Relaxed structures from a DFT study of the reaction O-H* + Mo(NtBu)2(NMe2)2 → O-Mo(NtBu)2(NMe2)* + HNMe2 (first ligand exchange) on α-cristobalite SiO2(101) with 4.9 single silanols per nm²

They can include metastable forms and reference structures, such as a clean host or a free molecule. Learned potentials proposed many of the starting structures, and made any amorphous part.

A slab (C12H46MoN4O64Si32), relaxed in r2SCAN+rVV10 with the first 40 atoms held:
159
Lattice="12.8567 0 0 -2.0524 12.6918 0 0 0 27.5" pbc="T T F"
H 7.08 2.814 6
H 3.353 5.987 6
H -0.375 9.16 6
H 8.755 12.333 6
H 1.73 0.184 6.474
H 10.859 3.357 6.474
H 7.132 6.53 6.474
H 3.405 9.703 6.474
O 5.86 1.102 7.332
O 2.133 4.275 7.332
O 11.262 7.448 7.332
O 7.535 10.621 7.332
Si 6.589 2.542 7.355
Si 2.862 5.715 7.355
Si -0.866 8.888 7.355
Si 8.264 12.061 7.355
Si 2.254 0.295 7.843
O 9.267 0.518 7.773
Si 11.383 3.467 7.843
O 5.539 3.691 7.773
Si 7.656 6.64 7.843
O 1.812 6.864 7.773
Si 3.929 9.813 7.843
O 10.941 10.037 7.773
O 0 2.816 7.898
O 9.129 5.989 7.898
O 5.402 9.162 7.898
O 1.675 12.335 7.898
Si 5.232 0.017 8.345
O 2.383 1.84 8.29
Si 1.505 3.19 8.345
O 11.512 5.013 8.29
Si 10.634 6.363 8.345
O 7.785 8.186 8.29
Si 6.907 9.536 8.345
O 4.058 11.358 8.29
O 7.806 2.577 8.414
O 4.078 5.75 8.414
O 0.351 8.923 8.414
O 9.481 12.096 8.414
Si 9.105 1.72 8.853
O 10.406 2.676 8.865
Si 5.375 4.892 8.856
O 6.682 5.844 8.866
Si 1.65 8.072 8.866
O 2.963 9.011 8.86
Si 10.776 11.236 8.851
O -0.779 12.192 8.864
O 5.302 0.652 9.819
O 1.516 3.806 9.838
O 10.661 6.993 9.827
O 6.944 10.163 9.827
O 10.522 10.653 10.334
O 8.919 1.157 10.361
O 5.16 4.345 10.364
O 1.453 7.585 10.398
O 1.742 11.633 11.115
Si 4.561 0.355 11.222
O 9.169 5.326 11.215
O 5.474 8.479 11.231
Si 6.25 9.904 11.248
O -0.01 2.182 11.254
Si 0.843 3.563 11.28
Si 9.964 6.74 11.25
O 3.554 1.591 11.488
O -0.124 4.814 11.618
O 8.937 7.946 11.569
O 5.225 11.112 11.554
Si 9.346 1.363 11.908
Si 5.576 4.517 11.919
Si 11.032 10.855 11.859
Si 1.866 7.831 11.952
O -0.355 10.253 12.036
O 10.809 0.771 12.22
O 7.074 3.967 12.162
O 3.337 7.207 12.217
O -1.742 12.424 12.234
O 9.424 2.926 12.313
O 5.708 0.381 12.381
Si 12.373 1.121 12.394
O 1.987 3.502 12.422
Si 8.624 4.325 12.374
O 5.645 6.076 12.358
O 11.098 6.745 12.402
Si 4.898 7.503 12.4
O 1.972 9.365 12.425
O 7.392 9.927 12.398
Si 1.147 10.793 12.412
Si 3.313 2.608 12.724
Si 8.723 9.062 12.722
Si 4.98 12.226 12.701
O 8.281 0.555 12.83
O 4.551 3.662 12.833
Si -0.401 5.933 12.754
O 9.985 10.062 12.825
O 0.818 6.984 12.863
O 1.28 11.692 13.696
O 8.874 5.055 13.821
O 5.183 8.261 13.833
H 3.16 0.742 13.947
O -0.198 1.773 13.864
H 4.99 10.425 14.008
O 3.041 1.729 14.06
H 9.792 5.023 14.128
H 6.105 8.236 14.131
O 8.384 8.297 14.13
O 4.785 11.37 14.101
H 0.726 1.712 14.15
O -0.738 5.194 14.173
H 8.669 7.376 14.19
H 6.704 2.498 14.301
H -0.374 4.31 14.298
H 2.355 11.409 14.906
H 7.183 12.096 14.942
H 9.034 2.049 15.217
H 3.351 9.235 15.232
H 8.04 10.558 15.16
C 6.408 2.863 15.285
H 6.598 3.938 15.325
H 5.339 2.683 15.404
H 1.603 9.305 15.492
C 7.486 11.351 15.672
C 2.57 9.638 15.879
N 2.623 11.115 15.888
N 6.964 0.733 16.214
C 8.706 2.389 16.2
H 8.92 3.456 16.287
H 0.57 11.39 16.25
C 7.202 2.144 16.377
N 6.334 10.789 16.364
H 8.175 11.822 16.387
Mo 4.624 11.743 16.546
H 3.654 0.055 16.744
H 7.274 8.949 16.706
C 1.524 11.66 16.709
H 2.706 9.259 16.894
H 9.272 1.849 16.962
C 6.736 9.724 17.265
H 5.869 9.267 17.74
H 1.589 11.26 17.72
C 6.745 2.608 17.76
H 5.677 2.423 17.886
H 6.928 3.679 17.874
H 7.413 10.095 18.049
N 4.292 11.497 18.24
H 7.29 2.077 18.542
H 2.162 12.45 19.623
H 5.527 0.941 19.69
H 2.697 9.96 19.746
C 4.149 11.572 19.669
H 7.939 0.16 19.882
H 4.376 9.427 19.915
H 6.245 11.123 20.007
C 3.142 12.662 20.052
C 3.665 10.21 20.182
C 5.524 11.898 20.267
H 5.092 0.017 21.138
H 3.559 10.229 21.269
H 5.453 11.962 21.355

A slab (C12H46MoN4O64Si32), relaxed in r2SCAN+rVV10 with the first 40 atoms held:
159
Lattice="12.8567 0 0 -2.0524 12.6918 0 0 0 27.5" pbc="T T F"
H 7.08 2.814 6
H 3.353 5.987 6
H -0.375 9.16 6
H 8.755 12.333 6
H 1.73 0.184 6.474
H 10.859 3.357 6.474
H 7.132 6.53 6.474
H 3.405 9.703 6.474
O 5.86 1.102 7.332
O 2.133 4.275 7.332
O 11.262 7.448 7.332
O 7.535 10.621 7.332
Si 6.589 2.542 7.355
Si 2.862 5.715 7.355
Si -0.866 8.888 7.355
Si 8.264 12.061 7.355
Si 2.254 0.295 7.843
O 9.267 0.518 7.773
Si 11.383 3.467 7.843
O 5.539 3.691 7.773
Si 7.656 6.64 7.843
O 1.812 6.864 7.773
Si 3.929 9.813 7.843
O 10.941 10.037 7.773
O 0 2.816 7.898
O 9.129 5.989 7.898
O 5.402 9.162 7.898
O 1.675 12.335 7.898
Si 5.232 0.017 8.345
O 2.383 1.84 8.29
Si 1.505 3.19 8.345
O 11.512 5.013 8.29
Si 10.634 6.363 8.345
O 7.785 8.186 8.29
Si 6.907 9.536 8.345
O 4.058 11.358 8.29
O 7.806 2.577 8.414
O 4.078 5.75 8.414
O 0.351 8.923 8.414
O 9.481 12.096 8.414
Si 9.105 1.72 8.853
O 10.406 2.676 8.864
Si 5.376 4.891 8.858
O 6.681 5.844 8.866
Si 1.651 8.072 8.865
O 2.963 9.011 8.86
Si 10.775 11.236 8.85
O -0.779 12.191 8.864
O 5.303 0.657 9.816
O 1.518 3.804 9.839
O 10.657 6.999 9.825
O 6.941 10.164 9.826
O 10.518 10.653 10.333
O 8.918 1.158 10.361
O 5.167 4.341 10.366
O 1.457 7.581 10.396
O 1.737 11.64 11.107
Si 4.558 0.361 11.216
O 9.173 5.323 11.206
Si 9.963 6.741 11.25
O 5.477 8.479 11.233
Si 6.248 9.907 11.249
O -0.008 2.186 11.261
Si 0.848 3.564 11.284
O 3.55 1.597 11.479
O -0.115 4.818 11.621
O 8.934 7.943 11.578
O 5.219 11.111 11.556
Si 9.344 1.361 11.91
Si 5.584 4.513 11.922
Si 1.871 7.834 11.95
Si 11.031 10.855 11.856
O -0.356 10.252 12.027
O 10.808 0.768 12.217
O 7.083 3.971 12.175
O 3.34 7.212 12.224
O -1.74 12.425 12.229
O 9.429 2.925 12.313
O 5.702 0.389 12.376
Si 12.371 1.119 12.394
O 1.994 3.504 12.426
Si 8.635 4.327 12.374
O 5.644 6.073 12.356
O 11.103 6.749 12.396
Si 4.904 7.503 12.403
O 1.975 9.371 12.412
O 7.392 9.934 12.396
Si 1.145 10.795 12.4
Si 3.318 2.606 12.723
Si 8.721 9.067 12.726
Si 4.969 12.228 12.701
O 8.277 0.55 12.825
O 4.563 3.652 12.839
Si -0.397 5.94 12.753
O 9.986 10.063 12.825
O 0.821 6.993 12.864
O 1.277 11.688 13.689
O 8.901 5.073 13.808
O 5.199 8.254 13.836
H 3.17 0.731 13.941
O -0.2 1.764 13.867
H 5.016 10.448 14.026
O 3.053 1.72 14.055
H 9.819 5.04 14.115
H 6.122 8.227 14.13
O 8.379 8.315 14.139
O 4.749 11.379 14.1
H 0.722 1.697 14.157
O -0.735 5.206 14.174
H 8.673 7.398 14.212
H -0.363 4.327 14.307
H 6.356 2.522 14.471
H 2.288 11.276 14.89
H 8.04 2.497 15.022
H 7.945 10.805 15.092
H 7.017 12.313 15.051
H 3.345 9.104 15.157
C 7.023 2.79 15.29
H 6.999 3.874 15.418
H 1.59 9.109 15.376
C 7.378 11.52 15.699
C 2.537 9.458 15.798
N 2.545 10.933 15.863
H 4.476 2.264 16.129
H 0.477 11.12 16.204
N 6.618 0.671 16.328
N 6.277 10.851 16.376
H 8.075 11.953 16.43
C 6.589 2.091 16.579
H 7.345 9.066 16.631
Mo 4.487 11.646 16.58
C 1.414 11.416 16.682
H 1.449 12.503 16.741
H 2.66 9.046 16.801
C 5.16 2.506 16.944
H 5.121 3.584 17.119
C 6.764 9.779 17.229
H 8.571 2.086 17.454
C 7.563 2.413 17.715
H 5.938 9.246 17.696
H 1.481 10.996 17.685
H 4.831 1.994 17.85
H 7.581 3.49 17.896
H 7.426 10.166 18.018
N 4.16 11.294 18.255
H 7.262 1.909 18.635
H 2.106 12.483 19.541
H 5.597 0.806 19.711
H 2.337 9.936 19.7
C 3.968 11.373 19.678
H 3.942 9.214 19.89
H 5.837 12.438 19.951
C 3.077 12.567 20.032
H 5.981 10.681 20.102
C 3.319 10.069 20.157
C 5.348 11.539 20.328
H 2.917 12.613 21.111
H 3.193 10.084 21.242
H 5.243 11.622 21.412

A slab (C12H46MoN4O64Si32), relaxed in r2SCAN+rVV10 with the first 40 atoms held:
159
Lattice="12.8567 0 0 -2.0524 12.6918 0 0 0 27.5" pbc="T T F"
H 7.08 2.814 6
H 3.353 5.987 6
H -0.375 9.16 6
H 8.755 12.333 6
H 1.73 0.184 6.474
H 10.859 3.357 6.474
H 7.132 6.53 6.474
H 3.405 9.703 6.474
O 5.86 1.102 7.332
O 2.133 4.275 7.332
O 11.262 7.448 7.332
O 7.535 10.621 7.332
Si 6.589 2.542 7.355
Si 2.862 5.715 7.355
Si -0.866 8.888 7.355
Si 8.264 12.061 7.355
Si 2.254 0.295 7.843
O 9.267 0.518 7.773
Si 11.383 3.467 7.843
O 5.539 3.691 7.773
Si 7.656 6.64 7.843
O 1.812 6.864 7.773
Si 3.929 9.813 7.843
O 10.941 10.037 7.773
O 0 2.816 7.898
O 9.129 5.989 7.898
O 5.402 9.162 7.898
O 1.675 12.335 7.898
Si 5.232 0.017 8.345
O 2.383 1.84 8.29
Si 1.505 3.19 8.345
O 11.512 5.013 8.29
Si 10.634 6.363 8.345
O 7.785 8.186 8.29
Si 6.907 9.536 8.345
O 4.058 11.358 8.29
O 7.806 2.577 8.414
O 4.078 5.75 8.414
O 0.351 8.923 8.414
O 9.481 12.096 8.414
Si 9.106 1.72 8.855
O 10.408 2.676 8.863
Si 5.378 4.891 8.851
O 6.679 5.848 8.864
Si 1.648 8.064 8.851
O 2.953 9.017 8.865
Si 10.783 11.238 8.856
O -0.775 12.198 8.863
O 5.24 0.675 9.813
O 1.525 3.834 9.823
O 10.662 7.019 9.816
O 6.906 10.156 9.836
O 5.19 4.302 10.344
O 1.426 7.477 10.339
O 8.925 1.167 10.364
O 10.624 10.672 10.363
O 0.048 2.195 11.248
O 9.162 5.381 11.203
Si 9.965 6.79 11.244
O 1.74 11.708 11.246
Si 4.573 0.438 11.256
Si 0.843 3.607 11.26
O 5.423 8.582 11.337
Si 6.237 9.983 11.295
O 3.544 1.644 11.582
O -0.173 4.82 11.579
O 8.96 8.009 11.568
O 5.27 11.236 11.594
Si 9.378 1.402 11.902
Si 5.645 4.549 11.879
Si 1.907 7.693 11.87
Si 11.076 10.9 11.905
O 3.366 7.05 12.092
O 10.844 0.792 12.183
O 7.119 3.95 12.16
O 5.759 6.12 12.212
O 2.046 9.26 12.219
O -0.308 10.317 12.208
O 9.503 2.976 12.26
O -1.691 12.47 12.27
O 5.734 0.487 12.37
Si 12.396 1.159 12.393
O 1.997 3.626 12.396
Si 8.665 4.351 12.357
O 11.111 6.789 12.386
Si 4.892 7.473 12.398
O 7.418 9.983 12.408
Si 1.258 10.657 12.39
Si 3.323 2.762 12.734
Si -0.418 5.932 12.733
Si 8.741 9.112 12.737
O 4.593 3.762 12.829
O 0.845 6.935 12.833
O 10.008 10.115 12.836
Si 5.002 12.323 12.781
O 8.32 0.653 12.864
O 8.908 5.072 13.805
O -0.216 1.844 13.856
O 4.995 8.024 13.917
O 1.577 11.307 13.851
H 9.826 5.063 14.114
O -0.777 5.19 14.141
H 2.511 11.283 14.123
H 0.698 1.815 14.174
O 2.981 2.038 14.156
H 8.675 7.428 14.213
H 5.854 8.329 14.225
O 8.451 8.365 14.154
O 4.656 11.612 14.17
H 3.37 1.172 14.32
H -0.407 4.312 14.284
H 6.752 2.439 14.362
H 7.996 11.162 14.953
H 5.353 11.512 14.951
H 5.63 1.416 15.274
C 6.367 2.213 15.363
H 8.993 2.932 15.382
H 9.746 0.129 15.473
H 5.872 3.116 15.743
C 7.655 11.778 15.794
H 6.731 9.374 15.894
N 7.45 1.8 16.239
N 6.287 11.409 16.163
H 1.466 12.374 16.151
C 8.485 2.812 16.347
H 8.056 3.787 16.614
C 6.217 10.021 16.614
H 8.355 11.639 16.628
H 5.175 9.709 16.698
H 2.401 10.148 16.797
H 9.219 2.526 17.098
C 1.397 12.679 17.196
Mo 7.44 0.164 17.289
H 3.605 1.066 17.266
H 6.71 9.877 17.584
N 3.75 12.299 17.551
H 0.391 12.447 17.55
C 2.277 10.419 17.846
C 2.444 11.931 18.033
H 1.281 10.107 18.169
H 3.02 9.88 18.437
N 8.425 0.402 18.723
C 2.3 12.302 19.51
H 8.845 12.588 19.51
H 4.498 0.683 19.647
H 10.027 2.26 19.735
H 1.305 12.036 19.871
H 7.82 11.218 19.964
C 8.882 0.451 20.085
H 3.042 11.774 20.108
C 8.073 12.252 20.203
H 8.373 2.547 20.298
C 9.247 1.904 20.41
H 5.457 11.625 20.787
H 6.903 0.587 20.952
C 5.738 12.65 21.036
H 8.472 12.288 21.219
H 9.613 1.985 21.436
H 6.089 12.675 22.07

A slab (C12H46MoN4O64Si32), relaxed in r2SCAN+rVV10 with the first 40 atoms held:
159
Lattice="12.8567 0 0 -2.0524 12.6918 0 0 0 27.5" pbc="T T F"
H 7.08 2.814 6
H 3.353 5.987 6
H -0.375 9.16 6
H 8.755 12.333 6
H 1.73 0.184 6.474
H 10.859 3.357 6.474
H 7.132 6.53 6.474
H 3.405 9.703 6.474
O 5.86 1.102 7.332
O 2.133 4.275 7.332
O 11.262 7.448 7.332
O 7.535 10.621 7.332
Si 6.589 2.542 7.355
Si 2.862 5.715 7.355
Si -0.866 8.888 7.355
Si 8.264 12.061 7.355
Si 2.254 0.294 7.843
O 9.266 0.518 7.774
Si 11.383 3.467 7.843
O 5.539 3.691 7.774
Si 7.656 6.64 7.843
O 1.812 6.864 7.774
Si 3.929 9.813 7.843
O 10.942 10.037 7.774
O 0 2.816 7.898
O 9.129 5.989 7.898
O 5.402 9.162 7.898
O 1.675 12.335 7.898
Si 5.232 0.017 8.345
O 2.383 1.84 8.29
Si 1.505 3.19 8.345
O 11.512 5.013 8.29
Si 10.634 6.363 8.345
O 7.785 8.186 8.29
Si 6.907 9.536 8.345
O 4.058 11.358 8.29
O 7.806 2.577 8.414
O 4.078 5.75 8.414
O 0.351 8.923 8.414
O 9.48 12.096 8.414
Si 10.777 11.24 8.846
Si 9.105 1.717 8.856
O 10.407 2.674 8.863
Si 5.376 4.892 8.858
O 6.681 5.844 8.865
Si 1.649 8.068 8.853
O 2.955 9.017 8.865
O -0.774 12.191 8.865
O 5.286 0.64 9.83
O 1.534 3.832 9.823
O 10.63 6.987 9.836
O 6.963 10.162 9.823
O 10.558 10.671 10.339
O 8.918 1.138 10.353
O 5.163 4.344 10.365
O 1.433 7.533 10.363
O 0.062 2.159 11.212
O 5.479 8.519 11.247
O 1.774 11.658 11.227
Si 4.624 0.378 11.272
Si 0.859 3.569 11.258
O 9.191 5.347 11.305
Si 9.982 6.761 11.297
Si 6.284 9.929 11.259
O 5.275 11.154 11.535
O 3.6 1.591 11.576
O -0.154 4.775 11.606
O 8.985 7.979 11.654
Si 9.379 1.343 11.894
Si 5.632 4.527 11.906
Si 1.919 7.712 11.896
Si 11.066 10.88 11.858
O -0.327 10.232 12.047
O 10.861 0.744 12.139
O 7.101 3.904 12.12
O 3.396 7.098 12.085
O -1.651 12.446 12.242
O 9.481 2.909 12.268
O 5.737 6.085 12.33
O 5.76 0.375 12.423
Si 12.407 1.123 12.355
O 2.015 3.555 12.39
Si 8.642 4.283 12.405
O 11.164 6.762 12.403
Si 4.938 7.486 12.377
O 2.02 9.261 12.362
O 7.428 9.938 12.397
Si 1.201 10.657 12.365
Si 3.342 2.693 12.733
O 8.339 0.547 12.844
O 4.587 3.719 12.849
Si -0.378 5.894 12.757
O 0.889 6.896 12.843
Si 8.77 9.122 12.791
O 10.031 10.131 12.842
Si 5.042 12.198 12.754
O -0.214 1.819 13.817
O 5.2 8.129 13.85
O 1.371 11.484 13.751
O 8.772 4.904 13.898
H 5.016 9.072 13.983
H 3.234 0.957 14.102
H 0.698 1.791 14.139
O 3.013 1.901 14.123
O 4.879 11.289 14.074
H -0.461 4.228 14.243
H 9.653 5.147 14.205
O -0.667 5.168 14.185
O 8.63 8.493 14.277
H 7.831 7.981 14.439
H 1.237 11.072 14.641
H -0.832 9.455 14.752
H -0.859 12.009 14.822
H 3.054 7.245 14.874
H 4.33 11.523 14.881
H 1.634 8.302 14.992
C 2.373 7.75 15.565
H 5.971 1.14 15.714
C -1.125 9.465 15.804
H 10.641 9.478 15.84
H 4.311 0.563 15.942
C -1.079 11.978 15.889
H 10.694 12.032 16.009
H 1.855 6.978 16.15
H -0.768 8.544 16.269
H 1.421 0.162 16.366
C 5.315 0.542 16.36
H 4.888 7.516 16.43
N 3.125 8.644 16.433
N 0.902 10.644 16.36
N 3.751 11.861 16.45
C -0.544 10.688 16.524
H 5.79 12.393 16.496
C 4.174 7.936 17.148
Mo 2.512 10.383 17.061
H 5.436 10.791 17.135
C 5.066 11.818 17.087
H 5.285 1.025 17.346
H 3.757 7.112 17.742
H 4.714 8.605 17.819
C -0.91 10.654 18.006
H 10.861 10.662 18.122
H 5.038 12.232 18.103
H -0.513 9.752 18.475
H -0.495 11.523 18.519
N 2.508 10.367 18.804
H 2.341 8.094 20.186
C 2.497 10.256 20.238
H 0.782 8.928 20.273
H 4.497 9.419 20.309
H 4.446 11.183 20.453
H 0.701 11.443 20.5
H 2.201 12.383 20.523
C 1.812 8.941 20.627
C 3.946 10.257 20.738
C 1.738 11.446 20.834
H 1.808 8.824 21.713
H 3.972 10.168 21.827
H 1.752 11.394 21.925

A slab (H16O64Si32), relaxed in r2SCAN+rVV10 with the first 40 atoms held:
112
Lattice="12.8567 0 0 -2.0524 12.6918 0 0 0 27.5" pbc="T T F"
H 7.08 2.814 6
H 3.353 5.987 6
H -0.375 9.16 6
H 8.755 12.333 6
H 1.73 0.184 6.474
H 10.859 3.357 6.474
H 7.132 6.53 6.474
H 3.405 9.703 6.474
O 5.86 1.102 7.332
O 2.133 4.275 7.332
O 11.262 7.448 7.332
O 7.535 10.621 7.332
Si 6.589 2.542 7.355
Si 2.862 5.715 7.355
Si -0.866 8.888 7.355
Si 8.264 12.061 7.355
Si 2.254 0.294 7.843
O 9.266 0.518 7.774
Si 11.383 3.467 7.843
O 5.539 3.691 7.774
Si 7.656 6.64 7.843
O 1.812 6.864 7.774
Si 3.929 9.813 7.843
O 10.942 10.037 7.774
O 0 2.816 7.898
O 9.129 5.989 7.898
O 5.402 9.162 7.898
O 1.675 12.335 7.898
Si 5.232 0.017 8.345
O 2.383 1.84 8.29
Si 1.505 3.19 8.345
O 11.512 5.013 8.29
Si 10.634 6.363 8.345
O 7.785 8.186 8.29
Si 6.907 9.536 8.345
O 4.058 11.358 8.29
O 7.806 2.577 8.414
O 4.078 5.75 8.414
O 0.351 8.923 8.414
O 9.48 12.096 8.414
Si 10.78 11.239 8.849
Si 9.107 1.72 8.851
O 10.407 2.675 8.864
Si 5.376 4.892 8.856
O 6.68 5.847 8.865
Si 1.647 8.066 8.851
O 2.954 9.016 8.866
O -0.773 12.194 8.863
O 5.27 0.639 9.834
O 1.541 3.84 9.818
O 10.639 7.005 9.825
O 6.934 10.152 9.836
O 8.928 1.138 10.349
O 1.411 7.508 10.348
O 10.587 10.668 10.345
O 5.177 4.327 10.357
O 0.097 2.157 11.211
O 1.791 11.626 11.234
Si 4.612 0.36 11.275
Si 0.877 3.575 11.258
O 9.204 5.354 11.271
Si 9.995 6.768 11.284
O 5.483 8.498 11.287
Si 6.291 9.902 11.29
O 3.584 1.554 11.624
O -0.146 4.769 11.607
O 8.988 7.977 11.645
O 5.27 11.116 11.619
Si 9.428 1.366 11.873
Si 5.662 4.502 11.895
Si 1.931 7.66 11.872
Si 11.089 10.878 11.87
O 3.401 7.02 12.007
O 10.895 0.746 12.122
O 7.139 3.891 12.099
O -0.303 10.235 12.08
O 9.534 2.929 12.244
O -1.62 12.444 12.243
O 5.763 6.057 12.323
O 2.074 9.216 12.309
O 5.764 0.356 12.416
Si 12.445 1.122 12.357
O 2.043 3.573 12.378
Si 8.675 4.293 12.381
O 11.18 6.773 12.382
Si 4.92 7.43 12.376
O 7.443 9.921 12.421
Si 1.236 10.597 12.363
Si 3.351 2.698 12.75
O 8.38 0.583 12.833
O 4.63 3.681 12.836
Si -0.378 5.891 12.755
O 0.906 6.872 12.843
Si 8.796 9.105 12.8
O 10.038 10.136 12.837
Si 5.08 12.254 12.75
O -0.192 1.817 13.816
O 1.407 11.308 13.825
O 8.819 4.927 13.867
O 5.093 8.032 13.873
H 4.91 8.964 14.026
H 0.712 1.783 14.16
O 2.985 1.985 14.17
H 9.713 5.074 14.2
O -0.729 5.17 14.169
O 4.865 11.506 14.19
H 3.317 1.091 14.307
H -0.419 4.266 14.297
O 8.691 8.464 14.277
H 2.25 11.172 14.269
H 8.087 7.728 14.409
H 5.5 11.698 14.883

A slab (H16O64Si32), relaxed in r2SCAN+rVV10 with the first 40 atoms held:
112
Lattice="12.8567 0 0 -2.0524 12.6918 0 0 0 27.5" pbc="T T F"
H 7.08 2.814 6
H 3.353 5.987 6
H -0.375 9.16 6
H 8.755 12.333 6
H 1.73 0.184 6.474
H 10.859 3.357 6.474
H 7.132 6.53 6.474
H 3.405 9.703 6.474
O 5.86 1.102 7.332
O 2.133 4.275 7.332
O 11.262 7.448 7.332
O 7.535 10.621 7.332
Si 6.589 2.542 7.355
Si 2.862 5.715 7.355
Si -0.866 8.888 7.355
Si 8.264 12.061 7.355
Si 2.254 0.294 7.843
O 9.266 0.518 7.774
Si 11.383 3.467 7.843
O 5.539 3.691 7.774
Si 7.656 6.64 7.843
O 1.812 6.864 7.774
Si 3.929 9.813 7.843
O 10.942 10.037 7.774
O 0 2.816 7.898
O 9.129 5.989 7.898
O 5.402 9.162 7.898
O 1.675 12.335 7.898
Si 5.232 0.017 8.345
O 2.383 1.84 8.29
Si 1.505 3.19 8.345
O 11.512 5.013 8.29
Si 10.634 6.363 8.345
O 7.785 8.186 8.29
Si 6.907 9.536 8.345
O 4.058 11.358 8.29
O 7.806 2.577 8.414
O 4.078 5.75 8.414
O 0.351 8.923 8.414
O 9.48 12.096 8.414
Si 9.108 1.72 8.85
Si 10.777 11.239 8.846
O 10.408 2.676 8.864
Si 5.377 4.893 8.857
O 6.68 5.847 8.864
Si 1.647 8.066 8.852
O 2.953 9.017 8.866
O -0.772 12.19 8.865
O 5.273 0.624 9.841
O 1.547 3.839 9.819
O 10.642 7.004 9.826
O 6.937 10.159 9.832
O 8.936 1.136 10.346
O 10.551 10.665 10.335
O 5.18 4.333 10.361
O 1.421 7.511 10.353
O 0.135 2.13 11.207
Si 4.639 0.366 11.298
Si 0.892 3.56 11.261
O 9.214 5.348 11.269
Si 10.001 6.762 11.285
O 5.49 8.502 11.279
Si 6.297 9.907 11.286
O 1.793 11.646 11.286
O 3.62 1.571 11.634
O -0.147 4.74 11.615
O 5.276 11.117 11.62
O 8.994 7.967 11.651
Si 11.087 10.852 11.848
Si 9.447 1.362 11.866
Si 5.674 4.513 11.896
Si 1.933 7.656 11.88
O 3.411 7.034 12.022
O -0.309 10.182 11.99
O 10.917 0.742 12.106
O 7.147 3.89 12.093
O 9.549 2.926 12.235
O -1.606 12.412 12.24
Si 12.469 1.099 12.349
O 5.777 6.069 12.32
O 2.05 9.207 12.345
O 5.8 0.367 12.426
O 2.056 3.571 12.384
Si 8.684 4.285 12.378
O 11.189 6.759 12.381
Si 4.933 7.442 12.377
O 7.454 9.922 12.411
Si 1.208 10.587 12.358
O 8.407 0.581 12.831
Si 3.372 2.71 12.759
O 4.641 3.706 12.847
Si -0.373 5.87 12.755
O 0.914 6.848 12.842
Si 8.798 9.099 12.801
O 10.057 10.111 12.84
Si 5.107 12.249 12.763
O -0.168 1.79 13.811
O 1.342 11.329 13.806
O 8.822 4.909 13.867
O 5.124 8.052 13.87
H 4.949 8.988 14.018
H 0.738 1.763 14.148
O 3.014 1.994 14.18
H 9.712 5.084 14.197
O -0.72 5.159 14.176
O 4.963 11.482 14.196
H 3.397 1.123 14.33
H -0.427 4.249 14.297
O 8.679 8.467 14.282
H 7.969 7.839 14.44
H 1.384 10.771 14.586
H 5.538 11.78 14.904
